Relaxed surfaces of Ta21S4Se5 (P4)

Miller indices refer to the conventional cell with roughly a = 7.5 Å, c = 9.6 Å. A slab's termination, or an adsorbate's site, needn't be the most stable one. Unless it was free, the lattice is the bulk crystal's, which may come from another functional.

A (001) slab (8 S, 10 Se and 42 Ta atoms), relaxed in r2SCAN+rVV10 with the first 30 atoms held:
60
Lattice="7.4832 0 0 0 7.4832 0 0 0 32.0675" pbc="T T F"
Ta 0 0 11.915
Ta 4.47 1.496 11.883
Ta 1.496 3.013 11.883
Ta 5.987 4.47 11.883
Ta 3.013 5.987 11.883
Ta 2.181 0.73 13.61
Ta 6.754 2.181 13.61
Ta 3.742 3.742 13.586
Ta 0.73 5.302 13.61
Ta 5.302 6.754 13.61
S 4.447 1.5 14.493
S 1.5 3.037 14.493
S 5.983 4.447 14.493
S 3.037 5.983 14.493
Ta 0 0 15.065
Se 2.218 0.736 17.002
Se 6.748 2.218 17.002
Se 0.736 5.265 17.002
Se 5.265 6.748 17.002
Se 3.742 3.742 17.069
Ta 0 0 18.276
Ta 4.496 1.485 18.276
Ta 1.485 2.987 18.276
Ta 5.998 4.496 18.276
Ta 2.987 5.998 18.276
Ta 2.25 0.753 19.902
Ta 6.73 2.25 19.902
Ta 3.742 3.742 19.915
Ta 0.753 5.234 19.902
Ta 5.234 6.73 19.902
Se 2.248 0.748 7.488
Se 6.735 2.248 7.488
Se 3.742 3.742 7.482
Se 0.748 5.235 7.488
Se 5.235 6.735 7.488
Ta 4.485 1.497 8.733
Ta 1.497 2.998 8.733
Ta 5.987 4.485 8.733
Ta 2.998 5.987 8.733
Ta 0 0 8.752
Ta 2.241 0.748 10.351
Ta 6.736 2.241 10.351
Ta 3.742 3.742 10.352
Ta 0.748 5.242 10.351
Ta 5.242 6.736 10.351
Ta 0 0 21.427
Ta 4.469 1.498 21.436
Ta 1.498 3.014 21.436
Ta 5.985 4.469 21.436
Ta 3.014 5.985 21.436
Ta 2.162 0.725 23.134
Ta 6.758 2.162 23.134
Ta 3.742 3.742 23.123
Ta 0.725 5.321 23.134
Ta 5.321 6.758 23.134
S 4.453 1.494 24.082
S 1.494 3.03 24.082
S 5.989 4.453 24.082
S 3.03 5.989 24.082
Ta 0 0 24.507

A (310) slab (20 S, 25 Se and 105 Ta atoms), relaxed in r2SCAN+rVV10:
150
Lattice="9.5521 0 0 0 23.664 0 0 0 24.4991" pbc="T T F"
Se 6.31 18.928 6.999
Se 6.212 4.722 7.133
S 3.029 7.062 7.136
Se 6.246 14.222 7.079
Se 6.274 23.648 7.122
S 3.039 11.831 7.166
S 3.119 2.385 7.252
Se 6.104 9.475 7.32
Ta 3.717 16.575 7.347
S 3.171 21.338 7.314
Ta 2.327 9.448 7.546
Ta 8.828 4.716 7.628
Ta 0.617 7.063 7.63
Ta 8.882 14.242 7.623
Ta 0.886 16.582 7.646
Ta 8.923 18.918 7.598
Ta 8.875 23.655 7.643
Ta 2.375 0.015 7.739
Ta 0.672 2.376 7.675
Ta 7.236 2.357 7.709
Ta 2.375 4.745 7.678
Ta 8.811 9.47 7.673
Ta 0.62 11.867 7.661
Ta 2.428 14.224 7.716
Ta 7.292 16.58 7.659
Ta 0.709 21.278 7.689
Ta 7.283 21.261 7.692
Ta 7.202 7.068 7.788
Ta 7.237 11.895 7.804
Ta 2.477 18.925 7.781
Ta 4.08 9.472 9.432
Se 5.568 16.577 9.621
Ta 7.092 18.863 9.729
Ta 7.052 0.005 9.838
Ta 7.033 4.744 9.812
Ta 2.573 7.156 9.812
Ta 2.565 11.763 9.843
Ta 7.047 14.264 9.762
Ta 2.628 16.574 9.845
Se 5.796 21.291 9.84
S 3.453 0.012 9.92
Ta 2.515 2.367 9.913
Se 5.723 2.359 9.908
Ta 0.789 4.739 9.922
S 3.437 4.736 9.869
Se 5.65 7.212 9.917
Ta 0.846 9.46 9.904
Ta 7.07 9.461 9.924
Se 5.696 11.741 9.929
S 3.461 14.137 9.934
Ta 8.814 16.574 9.918
Ta 2.544 21.323 9.941
Ta 0.787 0.005 9.954
Ta 8.719 2.366 9.952
Ta 8.752 7.089 9.978
Ta 8.744 11.856 10.001
Ta 0.827 14.197 9.956
Ta 0.841 18.936 9.998
S 3.442 19.001 10.048
Ta 8.756 21.281 9.956
Ta 2.617 9.457 12.021
Se 5.948 18.9 12.147
Ta 0.78 2.366 12.25
Ta 3.981 2.366 12.25
Ta 7.058 2.366 12.25
Ta 2.499 4.696 12.231
Se 5.889 4.739 12.237
Ta 8.732 4.746 12.239
Ta 0.799 7.086 12.242
S 3.412 7.063 12.201
S 3.423 11.836 12.231
Ta 2.528 14.198 12.25
Se 5.973 14.198 12.25
Ta 8.786 14.198 12.25
Ta 0.813 16.563 12.245
Ta 7.111 16.553 12.186
Ta 8.788 18.922 12.241
Ta 7.084 21.279 12.22
Ta 2.499 0.037 12.269
Ta 7.084 7.118 12.279
Ta 8.788 9.475 12.258
Ta 0.813 11.834 12.254
Ta 7.111 11.844 12.313
S 3.423 16.561 12.268
Ta 0.799 21.311 12.258
S 3.412 21.334 12.298
Se 5.889 23.658 12.262
Ta 8.732 23.651 12.26
Se 5.948 9.496 12.352
Ta 2.617 18.94 12.478
Ta 8.719 2.367 14.547
Ta 0.787 4.728 14.545
Ta 8.756 7.116 14.543
S 3.442 9.396 14.451
Ta 0.841 9.46 14.501
Ta 0.827 14.2 14.543
Ta 8.744 16.54 14.498
Ta 8.752 21.307 14.521
Ta 2.515 2.366 14.586
Se 5.723 2.374 14.591
S 3.453 4.721 14.579
Ta 2.544 7.074 14.558
Ta 8.814 11.823 14.581
S 3.461 14.259 14.565
Se 5.696 16.656 14.57
Ta 0.846 18.937 14.596
Ta 7.07 18.935 14.575
Se 5.65 21.185 14.582
Ta 0.789 23.657 14.577
S 3.437 23.661 14.63
Ta 7.052 4.728 14.661
Se 5.796 7.106 14.659
Ta 2.628 11.823 14.654
Ta 7.047 14.132 14.737
Ta 2.565 16.634 14.657
Ta 2.573 21.24 14.687
Ta 7.033 23.653 14.688
Ta 7.092 9.533 14.77
Se 5.568 11.82 14.878
Ta 4.08 18.925 15.067
Ta 2.477 9.472 16.718
Ta 7.237 16.502 16.695
Ta 7.202 21.329 16.711
Ta 0.672 2.357 16.824
Ta 7.236 2.375 16.791
Ta 2.375 4.717 16.76
Ta 0.709 7.119 16.81
Ta 7.283 7.135 16.807
Ta 7.292 11.817 16.84
Ta 2.428 14.172 16.783
Ta 0.62 16.53 16.838
Ta 8.811 18.927 16.827
Ta 2.375 23.652 16.821
Ta 8.828 0.017 16.871
Ta 8.875 4.742 16.856
Ta 8.923 9.479 16.901
Ta 0.886 11.814 16.853
Ta 8.882 14.155 16.876
Ta 0.617 21.334 16.869
Ta 2.327 18.948 16.953
S 3.119 2.348 17.247
S 3.171 7.059 17.186
Ta 3.717 11.822 17.152
Se 6.104 18.922 17.179
S 3.039 16.566 17.334
Se 6.212 0.01 17.366
Se 6.274 4.749 17.377
Se 6.246 14.175 17.42
S 3.029 21.334 17.363
Se 6.31 9.469 17.5

A (311) slab (20 S, 25 Se and 105 Ta atoms), relaxed in r2SCAN+rVV10 with the first 60 atoms held:
150
Lattice="12.1343 0 0 1.7104 19.1914 0 0 0 25.9477" pbc="T T F"
Ta 0.623 2.468 10.849
Ta 3.355 6.31 10.847
Ta 8.906 13.994 10.823
Ta 11.686 17.854 10.836
Ta 6.136 10.17 10.86
Ta 6.123 7.252 11.192
Ta 3.303 3.371 11.259
Ta 8.861 11.115 11.251
Ta 11.638 14.951 11.322
Ta 2.323 18.832 11.255
S 10.957 12.499 11.43
S 5.395 4.812 11.486
S 8.193 8.7 11.508
S 1.621 16.387 11.452
Ta 3.103 0.679 11.607
Se 8.789 5.335 12.044
Se 5.996 1.474 12.069
Se 11.603 9.137 12.089
Se 2.177 13.015 12.101
Se 4.97 16.876 12.076
Ta 8.404 2.694 12.366
Ta 11.162 6.521 12.377
Ta 1.811 10.381 12.381
Ta 4.569 14.209 12.392
Ta 7.341 18.047 12.379
Ta 11.062 3.688 12.776
Ta 1.709 7.521 12.773
Ta 4.471 11.368 12.764
Ta 7.234 15.199 12.767
Ta 10.009 19.048 12.773
Ta 10.875 0.885 13.144
Ta 4.291 8.569 13.12
Ta 7.071 12.429 13.133
Ta 9.853 16.235 13.146
Ta 1.521 4.745 13.157
Ta 1.508 1.827 13.489
Ta 4.246 5.691 13.548
Ta 7.023 9.526 13.619
Ta 9.843 13.407 13.551
Ta 12.533 17.138 13.556
S 6.343 7.075 13.727
S 9.141 10.963 13.749
S 3.578 3.276 13.805
S 2.491 18.579 13.783
Ta 12.333 14.446 13.904
Se 5.885 19.102 14.341
Se 6.988 3.713 14.386
Se 9.697 7.59 14.398
Se 12.49 11.451 14.373
Se 3.091 15.241 14.366
Ta 6.547 1.097 14.674
Ta 9.33 4.957 14.678
Ta 12.088 8.784 14.689
Ta 2.726 12.623 14.676
Ta 5.499 16.461 14.663
Ta 9.229 2.096 15.07
Ta 11.99 5.943 15.061
Ta 2.619 9.775 15.064
Ta 5.394 13.623 15.07
Ta 8.157 17.455 15.072
Se 3.513 12.04 7.139
Se 7.275 0.583 7.184
Se 0.76 8.235 7.161
Se 6.226 15.927 7.204
Se 9.865 4.555 7.271
Ta 2.827 9.64 7.948
Ta 9.274 2.055 8.018
Ta 12.083 5.897 8.025
Ta 5.515 13.502 7.964
Ta 8.259 17.385 7.995
Ta 5.463 10.643 8.245
Ta 11.941 3.06 8.283
Ta 2.694 6.814 8.257
Ta 8.194 14.512 8.261
Ta 10.94 18.365 8.267
Ta 11.669 0.362 8.604
Ta 2.293 4.151 8.612
Ta 5.295 7.875 8.621
Ta 7.877 11.798 8.629
Ta 10.642 15.679 8.638
S 4.292 2.733 8.766
S 9.932 10.425 8.779
S 12.652 14.238 8.821
S 3.186 18.068 8.76
Ta 7.595 6.207 8.866
Ta 2.385 1.177 9.143
Ta 5.121 5.083 9.077
Ta 7.926 8.888 9.102
Ta 10.612 12.798 9.058
Ta 13.356 16.612 9.068
Se 7.681 3.301 9.711
Se 10.37 7.031 9.695
Se 1.251 10.775 9.726
Se 3.966 14.656 9.749
Se 6.585 18.587 9.741
Ta 7.387 0.499 9.981
Ta 10.097 4.395 9.99
Ta 0.828 8.117 9.981
Ta 3.624 11.985 9.991
Ta 6.362 15.881 10.003
Ta 10.083 1.479 10.523
Ta 0.724 5.312 10.527
Ta 3.55 9.113 10.474
Ta 6.27 12.983 10.499
Ta 9.032 16.831 10.505
Ta 11.861 3.089 15.376
Ta 2.52 6.965 15.397
Ta 5.312 10.77 15.418
Ta 8.038 14.622 15.42
Ta 10.785 18.481 15.417
Ta 11.795 0.217 15.86
Ta 2.437 4.073 15.873
Ta 5.308 7.941 15.86
Ta 7.998 11.693 15.87
Ta 10.744 15.613 15.866
S 1.817 1.565 16.019
S 4.627 5.467 16.032
S 10.163 13.131 16.053
S 12.891 16.933 16.077
Ta 7.832 8.964 16.156
Ta 7.541 3.27 16.891
Ta 10.411 7.076 16.908
Ta 1.04 10.906 16.87
Ta 3.803 14.779 16.883
Ta 6.546 18.708 16.896
Se 8.097 5.867 17.127
Se 10.864 9.643 17.119
Se 4.308 17.33 17.118
Se 1.577 13.463 17.163
Ta 7.4 0.511 17.312
Ta 10.22 4.255 17.326
Ta 0.91 8.097 17.345
Ta 3.714 11.912 17.34
Ta 6.46 15.812 17.327
Ta 9.918 1.584 17.632
Se 5.188 2.102 17.635
Ta 3.367 9.231 17.637
Ta 6.142 13.096 17.645
Ta 8.89 16.974 17.642
Ta 0.652 5.341 17.674
Ta 0.549 2.528 17.921
Ta 3.296 6.311 17.949
Ta 6.235 10.11 17.935
Ta 8.87 14.072 17.941
Ta 11.585 17.897 17.916
S 11.81 0.186 18.517
Ta 2.826 3.77 18.511
S 8.026 11.794 18.549
S 5.227 7.894 18.561
S 10.758 15.587 18.56

A (121) slab (16 S, 20 Se and 84 Ta atoms), relaxed in r2SCAN+rVV10 with the first 40 atoms held:
120
Lattice="12.1343 0 0 2.9045 13.9572 0 0 0 27.5868" pbc="T T F"
Ta 3.789 2.493 11.882
Ta 1.932 5.299 11.884
Ta 7.151 6.735 11.903
Ta 12.235 8.081 11.864
Ta 5.312 9.586 11.864
Ta 10.378 10.888 11.867
Ta 3.517 12.298 11.868
Ta 8.535 13.669 11.874
Ta 10.822 1.197 11.954
Ta 9.027 3.909 11.957
Ta 8.143 1.373 12.929
Ta 6.26 4.16 12.928
Ta 4.426 6.95 12.902
Ta 2.58 9.719 12.935
Ta 12.88 12.509 12.91
Se 3.26 0.128 13.01
Se 11.694 5.699 13.049
Se 7.986 11.327 13.015
Se 1.381 2.941 13.054
Se 9.892 8.548 13.054
S 6.483 8.318 13.744
S 8.3 5.537 13.797
S 4.632 11.068 13.82
S 14.95 13.85 13.767
Ta 5.524 1.649 13.997
Ta 10.623 3.013 13.971
Ta 3.684 4.439 13.986
Ta 1.832 7.237 13.989
Ta 12.133 10.03 13.995
Ta 10.28 12.809 13.993
Ta 9.927 0.601 15.023
Ta 2.858 1.903 15.025
Ta 8.132 3.313 15.026
Ta 1.016 4.684 15.033
Ta 11.308 7.465 15.04
Ta 9.451 10.272 15.043
Ta 7.62 13.054 15.023
Ta 6.207 6.17 15.112
Ta 4.412 8.882 15.115
Ta 2.536 11.707 15.061
S 9.747 2.47 7.255
S 6.106 8.001 7.303
Ta 9.196 0.084 7.799
Ta 7.298 2.889 7.818
Ta 5.522 5.568 7.801
Ta 3.684 8.452 7.792
Ta 13.98 11.301 7.824
Ta 6.62 0.365 8.724
Ta 4.748 3.121 8.742
Ta 2.988 5.955 8.701
Ta 13.268 8.802 8.741
Ta 11.408 11.573 8.711
Ta 10.577 6.976 8.774
Ta 7.889 7.198 8.849
Ta 4.199 12.676 8.79
Ta 11.488 1.634 8.863
Ta 9.767 4.401 8.858
Ta 6.044 10.077 8.9
Se 8.897 11.936 9.738
Se 4.166 0.717 9.754
Ta 9.004 1.947 9.844
Se 2.376 3.57 9.774
Ta 7.176 4.719 9.838
Se 12.784 6.349 9.794
Ta 5.329 7.531 9.842
Se 10.813 9.269 9.791
Ta 3.507 10.329 9.844
Ta 13.751 13.13 9.847
S 0.815 0.525 10.548
S 11.197 3.402 10.574
S 9.313 6.127 10.628
S 7.504 8.914 10.568
Ta 6.016 12.151 10.575
Ta 6.407 2.231 10.828
Ta 4.591 5.037 10.824
Ta 2.762 7.845 10.833
Ta 13.047 10.63 10.839
Ta 11.172 13.404 10.823
Ta 7.218 0.754 16.045
Ta 13.787 9.148 16.038
Ta 11.966 11.948 16.03
Ta 5.409 3.532 16.064
Ta 3.59 6.422 16.117
Se 8.798 7.874 16.117
Se 6.973 10.538 16.15
Se 0.51 2.363 16.244
Se 10.84 5.129 16.406
Se 5.289 13.534 16.401
S 7.46 4.869 16.91
S 9.324 2.096 17.038
Ta 2.844 3.906 17.029
S 3.681 10.516 16.987
S 14.068 13.339 16.964
Ta 4.66 1.064 17.124
Ta 13.101 6.676 17.143
Ta 11.199 9.446 17.078
Ta 9.382 12.205 17.085
Ta 5.955 8.078 17.666
Ta 10.333 7.121 18.091
Ta 8.451 9.592 18.064
Ta 13.622 11.125 18.091
Ta 6.894 12.319 18.088
Ta 11.843 13.812 18.114
Ta 2.147 1.567 18.188
Ta 7.194 2.617 18.166
Ta 12.584 4.136 18.184
Ta 3.316 8.425 18.233
Ta 5.425 5.448 18.278
Ta 6.425 0.16 19.049
Ta 11.075 11.323 19.008
Ta 12.901 8.671 19.054
Ta 4.278 3.061 19.173
Ta 2.672 5.612 19.185
Se 8.112 7.325 19.349
Se 6.327 10.26 19.462
Se 3.935 0.366 19.821
Se 12.177 6.269 19.807
S 4.619 7.165 19.834
S 6.446 3.947 20.041
Se 1.852 3.258 20.302

A (311) slab (20 S, 25 Se and 105 Ta atoms), relaxed in r2SCAN+rVV10 with the first 60 atoms held:
150
Lattice="12.1343 0 0 1.7104 19.1914 0 0 0 26.4623" pbc="T T F"
Ta 9.229 2.096 11.09
Ta 11.99 5.943 11.081
Ta 2.619 9.775 11.084
Ta 5.394 13.623 11.089
Ta 8.157 17.455 11.092
Ta 11.81 3.145 11.437
Ta 2.457 7.005 11.45
Ta 5.238 10.811 11.463
Ta 7.97 14.652 11.461
Ta 10.751 18.512 11.473
Ta 10.738 15.594 11.806
Ta 11.765 0.266 11.864
Ta 2.408 4.102 11.935
Ta 5.228 7.983 11.868
Ta 7.918 11.713 11.873
S 1.728 1.65 12.044
S 4.526 5.538 12.066
S 10.01 13.155 12.1
S 12.808 17.043 12.121
Ta 7.718 9.022 12.22
Se 5.082 2.166 12.715
Se 7.875 6.027 12.689
Se 10.611 9.816 12.683
Se 1.27 13.678 12.657
Se 4.083 17.48 12.702
Ta 7.473 3.36 13.005
Ta 10.246 7.198 12.992
Ta 13.019 11.036 12.98
Ta 3.642 14.864 12.99
Ta 6.426 18.724 12.994
Ta 7.375 0.519 13.378
Ta 10.139 4.35 13.381
Ta 0.779 8.199 13.386
Ta 3.542 12.031 13.389
Ta 6.324 15.863 13.386
Ta 9.976 1.58 13.747
Ta 8.906 16.912 13.734
Ta 0.623 5.386 13.76
Ta 3.355 9.228 13.758
Ta 6.136 13.088 13.77
Ta 6.123 10.169 14.103
Ta 0.613 2.558 14.165
Ta 3.303 6.289 14.17
Ta 8.861 14.033 14.161
Ta 11.638 17.869 14.232
S 10.957 15.417 14.341
S 12.045 0.114 14.363
S 5.395 7.73 14.396
S 8.193 11.618 14.418
Ta 3.103 3.597 14.517
Se 3.26 0.602 14.986
Se 5.996 4.392 14.979
Se 8.789 8.253 14.954
Se 11.603 12.055 14.999
Se 2.177 15.932 15.012
Ta 5.631 1.774 15.289
Ta 8.404 5.612 15.277
Ta 11.162 9.439 15.287
Ta 1.811 13.299 15.291
Ta 4.569 17.127 15.302
Se 6.926 0.818 6.844
S 11.124 12.868 7.709
S 11.869 16.227 7.694
Se 9.145 5.028 7.811
Se 11.925 8.864 7.808
Se 2.44 12.835 7.83
Se 5.401 16.601 7.762
Ta 8.378 2.577 8.492
Ta 7.458 18.082 8.504
Ta 5.502 1.89 8.614
Ta 11.221 6.46 8.588
Ta 1.808 10.347 8.582
Ta 4.565 14.247 8.637
Ta 10.051 19.018 8.832
Ta 11.123 3.616 8.883
Ta 1.765 7.468 8.872
Ta 4.461 11.369 8.882
Ta 7.315 15.184 8.896
S 3.5 3.331 8.958
Ta 12.355 14.341 9.077
Ta 10.83 0.929 9.239
Ta 4.195 8.644 9.186
Ta 6.927 12.464 9.189
Ta 1.495 4.773 9.26
Ta 9.877 16.239 9.275
S 6.137 7.162 9.382
S 8.882 11.012 9.485
S 2.499 18.752 9.472
Ta 9.748 13.366 9.582
Ta 1.432 1.941 9.653
Ta 4.172 5.707 9.66
Ta 12.648 17.318 9.69
Ta 6.977 9.483 9.756
Se 2.666 15.405 10.135
Se 4.207 0.044 10.217
Se 6.831 3.701 10.233
Se 9.549 7.678 10.349
Se 12.45 11.472 10.436
Ta 9.288 4.986 10.599
Ta 12.021 8.791 10.608
Ta 2.622 12.775 10.592
Ta 5.434 16.45 10.561
Ta 6.589 1.087 10.822
Ta 8.328 2.748 15.617
Ta 1.728 10.422 15.645
Ta 4.488 14.275 15.643
Ta 7.268 18.103 15.616
Ta 11.091 6.581 15.656
Ta 10.937 3.747 15.997
Ta 1.565 7.619 15.987
Ta 4.348 11.45 15.96
Ta 7.145 15.318 15.992
Ta 9.946 19.092 16.017
Ta 10.923 0.821 16.478
Ta 1.513 4.757 16.467
Ta 4.263 8.58 16.463
Ta 7.023 12.45 16.491
Ta 9.929 16.242 16.48
S 0.926 2.32 16.672
S 3.622 6.144 16.73
S 6.402 9.961 16.717
S 9.196 13.754 16.698
Ta 12.48 17.26 16.758
Ta 3.984 0.061 17.447
Ta 6.75 3.882 17.455
Ta 9.489 7.719 17.476
Ta 12.29 11.557 17.478
Ta 2.875 15.443 17.482
Se 4.473 2.628 17.734
Se 7.229 6.449 17.742
Se 12.722 14.178 17.705
Se 3.357 17.999 17.695
Se 9.996 10.273 17.754
Ta 6.626 1.053 17.908
Ta 9.382 4.893 17.942
Ta 2.763 12.611 17.937
Ta 5.545 16.454 17.928
Ta 12.147 8.703 17.972
Ta 9.054 2.177 18.224
Ta 11.892 5.983 18.182
Ta 2.538 9.859 18.171
Ta 5.278 13.72 18.177
Ta 8.026 17.588 18.223
Ta 11.668 3.151 18.507
Ta 2.256 7.127 18.525
Ta 5.031 11.018 18.487
Ta 7.872 14.788 18.5
Ta 10.875 18.386 18.539
S 10.9 0.85 19.202
S 9.85 16.215 19.189

A (100) slab (16 S, 20 Se and 84 Ta atoms), relaxed in r2SCAN+rVV10 with the first 54 atoms held:
120
Lattice="7.4832 0 0 0 19.1042 0 0 0 29.8664" pbc="T T F"
Ta 5.302 2.487 11.921
Se 5.265 5.879 11.927
Ta 5.234 8.779 11.944
Ta 5.302 12.039 11.921
Se 5.265 15.431 11.927
Ta 5.234 18.331 11.944
Ta 3.013 0.76 12.688
S 3.037 3.37 12.692
Ta 2.987 7.153 12.677
Ta 3.013 10.312 12.688
S 3.037 12.922 12.692
Ta 2.987 16.705 12.677
Ta 0.73 2.487 13.372
Se 0.736 5.879 13.41
Ta 0.753 8.779 13.441
Ta 0.73 12.039 13.372
Se 0.736 15.431 13.41
Ta 0.753 18.331 13.441
Ta 5.987 0.76 14.205
S 5.983 3.37 14.228
Ta 5.998 7.153 14.179
Ta 5.987 10.312 14.205
S 5.983 12.922 14.228
Ta 5.998 16.705 14.179
Ta 3.742 2.463 14.933
Se 3.742 5.946 14.933
Ta 3.742 8.792 14.933
Ta 3.742 12.015 14.933
Se 3.742 15.498 14.933
Ta 3.742 18.344 14.933
S 1.5 3.37 15.638
S 1.5 12.922 15.638
Ta 1.496 0.76 15.662
Ta 1.485 7.153 15.688
Ta 1.496 10.312 15.662
Ta 1.485 16.705 15.688
Ta 6.73 8.779 16.425
Ta 6.73 18.331 16.425
Ta 6.754 2.487 16.494
Se 6.748 5.879 16.457
Ta 6.754 12.039 16.494
Se 6.748 15.431 16.457
Ta 4.47 0.76 17.179
S 4.447 3.37 17.174
Ta 4.496 7.153 17.19
Ta 4.47 10.312 17.179
S 4.447 12.922 17.174
Ta 4.496 16.705 17.19
Ta 2.181 2.487 17.945
Se 2.218 5.879 17.939
Ta 2.25 8.779 17.922
Ta 2.181 12.039 17.945
Se 2.218 15.431 17.939
Ta 2.25 18.331 17.922
Se 3.786 18.214 7.478
Ta 3.847 8.837 7.636
Ta 3.75 11.688 7.758
S 1.351 2.958 7.938
S 1.428 12.678 7.89
Ta 1.601 10.18 8.248
Ta 1.7 0.631 8.331
Ta 1.61 7.346 8.438
Ta 1.648 16.936 8.449
Se 6.711 15.693 8.701
Se 6.711 6.043 8.767
Ta 6.762 11.799 8.825
Ta 6.694 8.859 8.955
Ta 6.811 18.419 8.984
Ta 6.783 2.511 9.168
S 4.45 3.118 9.538
Ta 4.395 0.651 9.63
Ta 4.462 7.215 9.696
S 4.715 12.961 9.681
Ta 4.462 10.324 9.838
Ta 4.43 16.812 9.791
Ta 2.129 2.57 10.425
Se 2.209 5.703 10.444
Ta 2.217 12.183 10.407
Se 2.177 15.265 10.422
Ta 2.256 8.79 10.528
Ta 7.236 13.677 10.618
Ta 2.221 18.345 10.594
Ta 7.469 0.82 11.197
Ta 7.455 3.996 11.222
Ta 0.03 7.101 11.157
Ta 0.013 10.407 11.185
Ta 0.005 16.646 11.191
Ta 0.028 13.548 18.644
Ta 7.471 0.855 18.682
Ta 7.479 7.094 18.675
Ta 0.014 10.372 18.669
Ta 7.453 16.653 18.71
Ta 0.247 4.125 19.249
Ta 5.262 8.793 19.273
Ta 5.227 18.343 19.339
Se 5.307 5.713 19.444
Ta 5.354 12.122 19.442
Se 5.274 15.255 19.423
Ta 5.266 2.631 19.459
Ta 3.021 0.771 20.028
Ta 3.053 7.26 20.076
S 2.769 3.409 20.185
Ta 3.088 10.203 20.237
Ta 3.021 16.767 20.17
S 3.033 12.67 20.328
Ta 0.7 12.063 20.699
Ta 0.672 8.867 20.883
Ta 0.789 18.411 20.911
Ta 0.721 2.247 21.041
Se 0.772 15.595 21.099
Se 0.773 6.14 21.166
Ta 5.835 7.384 21.417
Ta 5.874 16.899 21.429
Ta 5.783 10.183 21.535
Ta 5.882 0.628 21.618
S 6.133 12.51 21.929
S 6.055 3.126 21.976
Ta 3.733 2.136 22.109
Ta 3.637 18.389 22.23
Se 3.697 8.662 22.389

A (211) slab (16 S, 20 Se and 84 Ta atoms), relaxed in r2SCAN+rVV10 with the first 58 atoms held:
120
Lattice="12.1343 0 0 -2.9045 13.9572 0 0 0 29.5674" pbc="T T F"
Se 9.697 9.236 11.899
Ta 1.508 3.402 11.951
S 3.578 4.883 12.024
Ta -0.046 10.462 11.989
Ta 2.619 11.501 12.197
Ta 5.238 12.585 12.4
Se 6.988 5.409 12.525
S 0.78 1.044 12.642
Ta 9.33 6.685 12.608
Ta 7.918 13.542 12.656
Ta -0.144 7.721 12.824
Ta 2.457 8.829 13.013
Se 4.174 1.652 13.106
Ta 6.547 2.877 13.24
Ta 5.228 9.862 13.265
Ta 7.718 10.945 13.442
Ta 9.229 3.928 13.466
Ta -0.324 5.019 13.636
Se -1.524 11.805 13.767
S 4.526 7.483 13.863
Ta 0.884 13.057 13.859
Ta 2.408 6.045 13.97
Ta 6.447 0.148 14.099
Ta 9.04 1.253 14.301
Se 7.875 8.068 14.397
Ta -0.369 2.25 14.532
S 1.728 3.645 14.481
Ta -1.889 9.273 14.503
Ta 0.779 10.325 14.727
Ta 3.355 11.401 14.924
Se 5.082 4.263 15.057
Ta 7.473 5.489 15.147
Ta 6.123 12.387 15.109
S 8.193 13.868 15.182
Ta 10.139 6.528 15.355
Ta 0.623 7.612 15.558
Se 2.373 0.437 15.683
Ta 4.715 1.712 15.767
Ta 3.303 8.57 15.814
S 5.395 10.029 15.801
Ta 7.375 2.748 15.983
Ta 9.976 3.856 16.172
Se 8.789 10.637 16.265
Ta 0.613 4.889 16.423
Ta -0.973 11.861 16.398
Ta 3.103 5.972 16.6
Ta 1.709 12.912 16.624
Ta 7.195 0.047 16.794
Se 5.996 6.832 16.925
S -0.089 2.511 17.021
Ta 8.404 8.084 17.018
Ta 9.927 1.073 17.128
Ta -1.073 9.132 17.258
Ta 1.521 10.238 17.46
Se 3.26 3.096 17.556
S 6.343 12.629 17.639
Ta 5.631 4.301 17.661
Ta 4.246 11.235 17.69
Se -1.008 7.287 7.294
Se 8.258 3.668 7.817
Ta 10.34 5.108 8.382
Se 5.255 0.088 8.506
Ta 0.925 6.313 8.651
Ta 7.437 1.516 9.064
Ta 10.181 2.439 9.151
Ta 0.609 3.571 9.313
Se -0.256 10.261 9.282
Ta 3.173 4.479 9.674
Ta 1.847 11.71 9.652
Ta 4.456 12.731 9.743
Ta 2.907 1.933 9.767
Ta 6.917 13.838 9.932
Se 8.812 6.567 9.976
Ta -0.904 7.833 9.991
Ta 0.47 0.881 10.244
Ta 1.746 8.779 10.303
S 8.926 12.461 10.318
Se 5.726 2.98 10.485
Ta 4.19 10.108 10.462
Ta 8.308 4.014 10.632
Ta 6.996 11.023 10.93
Ta 11.062 5.106 10.962
S 6.123 8.679 10.959
Ta 5.507 0.4 11.219
Ta 1.523 6.172 11.232
Se 0.244 13.147 11.192
Ta 4.117 7.302 11.441
Ta 8.246 1.358 11.628
Ta 10.875 2.406 11.815
Ta 8.338 5.333 17.839
Ta -1.182 6.403 18.059
Ta 2.972 0.489 18.319
Ta 1.516 7.444 18.347
S 3.626 8.815 18.314
Ta 5.613 1.519 18.404
Ta 8.23 2.597 18.681
Ta 9.445 10.641 18.845
S 0.945 5.01 18.95
Ta 10.914 3.595 18.979
Ta -0.128 11.713 19.122
Se 7.188 9.336 19.312
Se -2.201 13.299 19.303
Ta 2.358 12.958 19.365
Ta 6.728 6.762 19.462
Ta 10.747 0.976 19.625
Ta 5.322 13.877 19.626
Ta 9.35 7.883 19.735
Se 4.465 5.514 19.884
Ta -0.362 9.073 19.875
Ta 2.31 10.058 19.998
Ta 4.16 2.826 20.062
S 4.297 11.552 20.202
Ta 6.622 3.979 20.371
Ta 9.067 5.276 20.493
Ta -0.329 6.292 20.629
Ta 6.305 1.323 21.033
S 1.535 7.888 21.005
Ta 9.237 2.437 21.238
S 10.987 4.172 21.611
S 8.226 0.43 22.169
